Relaxed structures: Pnnm NiSb2(101) on P63/mmc AuSn(10-11)

2 cells of NiSb2(101) on 3 of AuSn(10-11), with [11-1] along [1-10-1]; the film is strained by +4.4% and +3.3% in the plane and −2.4% along its normal. The learned potential PET-MAD placed the film on the substrate, for up to three pairs of terminations. DFT then relaxed up to 6 Å on each side of the interface, with the rest of the substrate held and the rest of the film rigid, and the same atoms of each slab alone.

The interface (24 Au, 16 Ni, 32 Sb and 24 Sn atoms), relaxed in r2SCAN+rVV10:
96
Lattice="-6.5014 -6.7296 0 6.5014 -6.7296 0 0 0 35.84" pbc="T T F"
Sn -4.331 -5.435 6.88
Sn 0.004 -5.435 6.88
Sn 4.338 -5.435 6.88
Au 0.009 -10.283 7.188
Au -2.158 -3.554 7.188
Au 2.176 -3.554 7.188
Sn -2.158 -8.651 7.258
Sn 2.177 -8.651 7.258
Sn 0.009 -1.921 7.258
Au 0.001 -12.888 8.605
Au -2.167 -6.159 8.605
Au 2.168 -6.159 8.605
Sn 0.002 -10.399 9.986
Sn -2.165 -3.669 9.986
Sn 2.17 -3.669 9.986
Au -2.166 -8.562 10.169
Au 2.168 -8.562 10.169
Au 0.001 -1.832 10.169
Sn -4.332 -6.694 10.38
Sn 0.002 -6.694 10.38
Sn 4.337 -6.694 10.38
Au -2.167 -10.917 11.754
Au 2.167 -10.917 11.754
Au 0 -4.187 11.754
Sn -2.175 -8.438 13.096
Sn 2.145 -8.381 13.061
Sn -0.008 -1.624 13.076
Au -4.255 -6.545 13.272
Au -0.031 -6.547 13.304
Au 4.285 -6.55 13.302
Sn -0.005 -11.442 13.491
Sn 2.142 -4.607 13.478
Sn -2.122 -4.645 13.635
Au 0.049 -8.94 14.863
Au 4.287 -8.911 14.906
Au 2.027 -2.129 14.963
Sn -4.086 -6.097 16.002
Sn 0.024 -6.451 16.217
Sn 4.346 -6.415 16.153
Au 2.273 -4.718 16.225
Au 0.069 -11.346 16.377
Sn -2.156 -9.566 16.556
Au -1.957 -4.396 16.629
Sn 2.163 -9.443 16.748
Au 0.237 -0.684 16.846
Sn 0.427 -3.237 17.443
Au -2.361 -7.13 17.773
Au 2.319 -6.978 17.992
Sb -1.69 -10.585 19.339
Sb -1.856 -3.909 19.423
Sb -0.244 -7.25 19.52
Sb -0.409 -0.457 19.483
Ni 0.483 -2.828 20.017
Ni 3.836 -6.144 20.084
Ni 0.518 -9.595 20.164
Ni -2.646 -6.198 20.211
Sb -3.616 -8.555 20.324
Sb 2.859 -8.532 20.353
Sb -5.012 -5.195 20.435
Sb 1.524 -5.105 20.499
Sb 4.705 -5.501 22.33
Sb -0.392 -2.149 22.302
Sb -0.401 -8.877 22.36
Sb -1.758 -5.495 22.396
Ni -2.737 -7.854 22.741
Ni 0.555 -11.241 22.791
Ni 3.77 -7.878 22.764
Ni 0.569 -4.502 22.827
Sb 2.898 -10.258 23.438
Sb -5.078 -6.889 23.408
Sb 1.437 -6.898 23.442
Sb 2.907 -3.51 23.42
Sb -0.401 -11.008 25.203
Sb -1.775 -7.644 25.201
Sb 4.727 -7.644 25.201
Sb -0.401 -4.278 25.203
Ni -2.684 -10.001 25.884
Ni -5.992 -6.638 25.884
Ni 0.51 -6.638 25.884
Ni -2.684 -3.272 25.884
Sb 1.465 -9.049 26.265
Sb -3.642 -5.684 26.262
Sb 2.86 -5.684 26.262
Sb 1.465 -2.32 26.265
Sb -0.376 -12.353 28.168
Sb -1.797 -8.987 28.169
Sb -0.376 -5.623 28.168
Sb -1.797 -2.257 28.169
Ni 0.585 -7.96 28.292
Ni -2.756 -4.595 28.288
Ni 3.746 -4.595 28.288
Ni 0.585 -1.23 28.292
Sb 1.497 -10.28 29.069
Sb -3.668 -6.911 29.07
Sb 2.833 -6.911 29.07
Sb 1.497 -3.551 29.069

The strained slab of Pnnm NiSb2(101) alone (16 Ni and 32 Sb atoms), relaxed in r2SCAN+rVV10:
48
Lattice="-6.5014 -6.7296 0 6.5014 -6.7296 0 0 0 23.04" pbc="T T F"
Sb -1.757 -10.822 6.701
Sb -0.419 -7.457 6.701
Sb -1.756 -4.092 6.701
Sb -0.419 -0.728 6.701
Ni 0.493 -9.775 7.462
Ni -2.669 -6.41 7.462
Ni 3.832 -6.411 7.462
Ni 0.494 -3.046 7.462
Sb -3.616 -8.771 7.638
Sb 2.885 -8.771 7.638
Sb -5.061 -5.406 7.639
Sb 1.441 -5.406 7.639
Sb -0.408 -8.813 9.526
Sb -1.769 -5.448 9.526
Sb 4.733 -5.448 9.526
Sb -0.408 -2.084 9.526
Ni 0.569 -11.216 10.006
Ni -2.747 -7.852 10.005
Ni 3.755 -7.852 10.004
Ni 0.57 -4.487 10.006
Sb 2.889 -10.204 10.619
Sb -5.066 -6.839 10.618
Sb 1.436 -6.839 10.618
Sb 2.889 -3.474 10.619
Sb -0.402 -10.883 12.395
Sb -1.775 -7.52 12.394
Sb 4.726 -7.52 12.394
Sb -0.402 -4.153 12.395
Ni -2.685 -9.877 13.076
Ni -5.992 -6.514 13.076
Ni 0.509 -6.514 13.076
Ni -2.685 -3.147 13.076
Sb 1.464 -8.925 13.457
Sb -3.642 -5.559 13.454
Sb 2.859 -5.559 13.454
Sb 1.464 -2.195 13.457
Sb -0.377 -12.228 15.36
Sb -1.798 -8.863 15.361
Sb -0.377 -5.498 15.36
Sb -1.798 -2.133 15.361
Ni 0.584 -7.835 15.485
Ni -2.756 -4.471 15.48
Ni 3.745 -4.471 15.48
Ni 0.584 -1.105 15.485
Sb 1.497 -10.156 16.261
Sb -3.669 -6.787 16.262
Sb 2.832 -6.787 16.262
Sb 1.497 -3.426 16.261

The interface (24 Au, 16 Ni, 32 Sb and 24 Sn atoms), relaxed in r2SCAN+rVV10:
96
Lattice="-6.5014 -6.7296 0 6.5014 -6.7296 0 0 0 35.84" pbc="T T F"
Au -4.337 -8.034 6.688
Au -0.002 -8.034 6.688
Au 4.332 -8.034 6.688
Sn -4.335 -5.537 7.482
Sn 0 -5.537 7.482
Sn 4.334 -5.537 7.482
Au 0 -10.588 7.797
Au -2.167 -3.858 7.797
Au 2.168 -3.858 7.797
Sn -2.168 -8.804 8.132
Sn 2.166 -8.804 8.132
Sn -0.001 -2.074 8.132
Au -0.004 -12.919 9.385
Au -2.171 -6.189 9.385
Au 2.163 -6.189 9.385
Sn 0.001 -10.412 10.713
Sn -2.166 -3.682 10.713
Sn 2.168 -3.682 10.713
Au -2.167 -8.571 10.93
Au 2.167 -8.571 10.93
Au 0 -1.841 10.93
Sn -4.335 -6.712 11.163
Sn -0.001 -6.712 11.163
Sn 4.333 -6.712 11.163
Au -2.167 -10.917 12.486
Au 2.167 -10.917 12.486
Au 0 -4.187 12.486
Sn -2.196 -8.365 13.78
Sn 2.24 -8.382 13.791
Sn -0.035 -1.702 13.865
Au -4.353 -6.548 14
Au 0.002 -6.493 14.014
Au 4.343 -6.577 14.066
Sn 2.187 -4.648 14.208
Sn -0.034 -11.439 14.305
Sn -2.17 -4.564 14.326
Au 0.017 -8.874 15.436
Au -4.376 -8.875 15.647
Au 4.419 -8.81 15.861
Sn -4.447 -6.38 16.881
Sn 0.155 -6.365 16.909
Au 2.452 -4.709 16.893
Au -2.16 -4.853 17.119
Au -0.049 -11.295 17.172
Sn 2.084 -9.479 17.226
Sn -2.061 -9.248 17.278
Sn 4.515 -6.498 17.427
Sn 0.062 -3.041 17.465
Sb 1.616 -7.521 19.418
Sb -4.832 -7.505 19.565
Sb -3.305 -4.214 19.64
Sb 2.966 -4.213 19.564
Ni 0.815 -9.941 19.928
Ni 3.923 -6.546 20.014
Ni 0.723 -3.099 19.999
Ni -2.533 -6.542 20.137
Sb -1.522 -8.902 20.413
Sb -0.228 -12.265 20.493
Sb -0.211 -5.51 20.595
Sb -1.584 -2.129 20.599
Sb 1.635 -9.846 22.348
Sb -3.499 -6.506 22.44
Sb 3.023 -6.48 22.405
Sb 1.638 -3.125 22.395
Ni 0.68 -12.214 22.987
Ni -2.529 -8.857 22.971
Ni 3.965 -8.855 23.014
Ni 0.695 -5.491 23.011
Sb -1.667 -11.249 23.571
Sb -0.179 -7.892 23.569
Sb -1.665 -4.534 23.588
Sb -0.178 -1.153 23.586
Sb -3.489 -8.654 25.37
Sb 3.012 -8.654 25.37
Sb -4.863 -5.291 25.369
Sb 1.639 -5.291 25.369
Ni 0.729 -7.648 26.052
Ni -2.578 -4.285 26.052
Ni 3.923 -4.285 26.052
Ni 0.729 -0.918 26.052
Sb -0.228 -10.06 26.43
Sb -1.623 -6.696 26.432
Sb 4.878 -6.696 26.432
Sb -0.228 -3.33 26.43
Sb 3.037 -9.999 28.336
Sb -4.885 -6.634 28.336
Sb 1.616 -6.634 28.336
Sb 3.037 -3.27 28.336
Ni 0.658 -8.972 28.456
Ni -2.503 -5.606 28.46
Ni 3.998 -5.606 28.46
Ni 0.658 -2.242 28.456
Sb -0.255 -11.288 29.237
Sb -1.591 -7.927 29.237
Sb 4.911 -7.927 29.237
Sb -0.255 -4.558 29.237
